Relaxed structures: Fm-3m Xe(100) on Cmce P(010)

3 cells of Xe(100) on 4 of P(010), with [011] along [001]; the film is strained by +3.6% and +1.3% in the plane and −3.0% along its normal. The learned potential PET-MAD placed the film on the substrate, for up to three pairs of terminations. DFT then relaxed up to 6 Å on each side of the interface, with the rest of the substrate held and the rest of the film rigid, and the same atoms of each slab alone.

The interface (P80Xe18), relaxed in r2SCAN+rVV10:
98
Lattice="0 4.4837 0 -13.1486 0 0 0 0 56" pbc="T T F"
P -9.87 0.436 6.846
P -6.582 0.436 6.846
P -3.295 0.436 6.846
P -0.008 0.436 6.846
P -11.513 1.893 6.853
P -8.226 1.893 6.853
P -4.939 1.893 6.853
P -1.651 1.893 6.853
P -11.512 2.674 8.943
P -8.225 2.674 8.943
P -4.938 2.674 8.943
P -1.651 2.674 8.943
P -9.87 4.137 8.938
P -6.583 4.137 8.938
P -3.296 4.137 8.938
P -0.009 4.137 8.938
P -11.505 0.387 12.158
P -8.218 0.387 12.158
P -4.931 0.387 12.158
P -1.644 0.387 12.158
P -9.861 1.855 12.158
P -6.574 1.855 12.158
P -3.287 1.855 12.158
P 0 1.855 12.158
P -9.861 2.629 14.269
P -6.574 2.629 14.269
P -3.287 2.629 14.269
P 0 2.629 14.269
P -11.505 4.097 14.269
P -8.218 4.097 14.269
P -4.931 4.097 14.269
P -1.644 4.097 14.269
P -9.861 0.387 17.488
P -6.574 0.387 17.488
P -3.287 0.387 17.488
P 0 0.387 17.488
P -11.505 1.855 17.488
P -8.218 1.855 17.488
P -4.931 1.855 17.488
P -1.644 1.855 17.488
P -11.505 2.629 19.599
P -8.218 2.629 19.599
P -4.931 2.629 19.599
P -1.644 2.629 19.599
P -9.861 4.097 19.599
P -6.574 4.097 19.599
P -3.287 4.097 19.599
P 0 4.097 19.599
P -11.505 0.387 22.817
P -8.218 0.387 22.817
P -4.931 0.387 22.817
P -1.644 0.387 22.817
P -9.861 1.855 22.817
P -6.574 1.855 22.817
P -3.287 1.855 22.817
P 0 1.855 22.817
P -9.861 2.629 24.928
P -6.574 2.629 24.928
P -3.287 2.629 24.928
P 0 2.629 24.928
P -11.505 4.097 24.928
P -8.218 4.097 24.928
P -4.931 4.097 24.928
P -1.644 4.097 24.928
P -13.143 0.292 28.169
P -9.855 0.294 28.169
P -6.57 0.295 28.174
P -3.284 0.293 28.169
P -11.5 1.766 28.169
P -8.213 1.769 28.165
P -4.927 1.768 28.167
P -1.639 1.765 28.173
P -11.502 2.534 30.284
P -8.216 2.543 30.277
P -4.928 2.542 30.279
P -1.641 2.534 30.289
P -13.146 4.001 30.281
P -9.863 4.007 30.284
P -6.571 4.01 30.291
P -3.282 4.005 30.283
Xe -8.573 0.934 33.931
Xe -4.198 1.006 33.947
Xe -12.965 1.113 33.931
Xe -10.767 3.245 36.96
Xe -6.382 3.229 36.964
Xe -1.991 3.288 36.961
Xe -12.949 1.022 39.958
Xe -8.566 1.022 39.958
Xe -4.184 1.022 39.958
Xe -10.758 3.264 42.925
Xe -6.375 3.264 42.925
Xe -1.992 3.264 42.925
Xe -12.957 1 45.94
Xe -8.574 1 45.94
Xe -4.191 1 45.94
Xe -10.782 3.267 49.044
Xe -6.399 3.267 49.044
Xe -2.016 3.267 49.044

The strained slab of Fm-3m Xe(100) alone (Xe18), relaxed in r2SCAN+rVV10:
18
Lattice="0 4.4837 0 -13.1486 0 0 0 0 28.8" pbc="T T F"
Xe -12.96 1.023 6.789
Xe -8.571 1.046 6.783
Xe -4.194 1.016 6.776
Xe -10.75 3.267 9.896
Xe -6.369 3.27 9.895
Xe -1.986 3.261 9.899
Xe -12.936 1.029 12.938
Xe -8.553 1.029 12.938
Xe -4.17 1.029 12.938
Xe -10.744 3.27 15.905
Xe -6.361 3.27 15.905
Xe -1.979 3.27 15.905
Xe -12.944 1.006 18.92
Xe -8.561 1.006 18.92
Xe -4.178 1.006 18.92
Xe -10.768 3.274 22.024
Xe -6.386 3.274 22.024
Xe -2.003 3.274 22.024
